Relaxed structures from a DFT study of the reaction NH3* → NH2* + H* on Mo(321) precovered with 9.0 C per nm²

They can include metastable forms and reference structures, such as a clean host or a free molecule. Learned potentials proposed many of the starting structures, and made any amorphous part.

A slab (C10Mo66), relaxed in rev-vdW-DF2 with the first 30 atoms held:
76
Lattice="9.9571 0 0 -1.9914 11.1768 0 0 0 25" pbc="T T F"
Mo 0 0 6
Mo 7.966 1.863 6
Mo 5.974 3.726 6
Mo 3.983 5.588 6
Mo 1.991 7.451 6
Mo 0 9.314 6
Mo 2.987 0.532 6.841
Mo 0.996 2.395 6.841
Mo 8.961 4.258 6.841
Mo 6.97 6.121 6.841
Mo 4.978 7.983 6.841
Mo 2.987 9.846 6.841
Mo 5.974 1.065 7.683
Mo 3.983 2.927 7.683
Mo 1.991 4.79 7.683
Mo 0 6.653 7.683
Mo 7.966 8.516 7.683
Mo 5.974 10.379 7.683
Mo 8.961 1.597 8.525
Mo 6.97 3.46 8.525
Mo 4.978 5.322 8.525
Mo 2.987 7.185 8.525
Mo 0.996 9.048 8.525
Mo -0.996 10.911 8.525
Mo 3.983 0.266 9.366
Mo 1.991 2.129 9.366
Mo 0 3.992 9.366
Mo 7.966 5.854 9.366
Mo 5.974 7.717 9.366
Mo 3.983 9.58 9.366
Mo 0.984 6.37 10.091
Mo -1.022 8.239 10.122
Mo 6.942 10.085 10.145
Mo 6.931 0.804 10.194
Mo 3.037 4.498 10.177
Mo 4.977 2.643 10.278
Mo 0.088 1.332 11.046
Mo 2.077 8.79 11.017
Mo 0.072 10.645 11.042
Mo 8.026 3.217 11.08
Mo 6.048 5.026 11.145
Mo 4.063 6.903 11.056
Mo 1.008 3.698 11.795
Mo 2.98 1.815 11.931
Mo 4.959 0.003 12.026
Mo -0.961 5.636 12.018
Mo 6.953 7.426 11.999
Mo 4.937 9.283 11.996
Mo 8.144 0.452 12.523
Mo 1.992 6.113 12.46
Mo 0.064 8.033 12.486
Mo 8.039 9.828 12.583
Mo 3.996 4.234 12.858
Mo 6.351 2.324 12.953
Mo 8.967 3.311 13.722
Mo 6.702 5.013 13.774
Mo 4.424 6.861 13.772
Mo 2.382 8.851 13.769
Mo 1.76 3.42 14.149
Mo 0.23 10.478 14.116
C 6.424 6.996 14.23
C 4.344 8.9 14.234
C 2.342 10.879 14.174
C 7.871 1.606 14.33
Mo 4.021 1.72 14.272
C 5.301 3.497 14.261
C 8.819 5.343 14.261
C 2.855 5.352 14.275
C 1.931 1.367 14.397
Mo 8.49 7.475 14.415
Mo 6.376 9.056 14.408
Mo 4.389 11.028 14.354
Mo -0.091 0.754 14.464
Mo 0.824 6.096 14.585
C 0.604 8.179 14.607
C -1.71 9.873 14.786
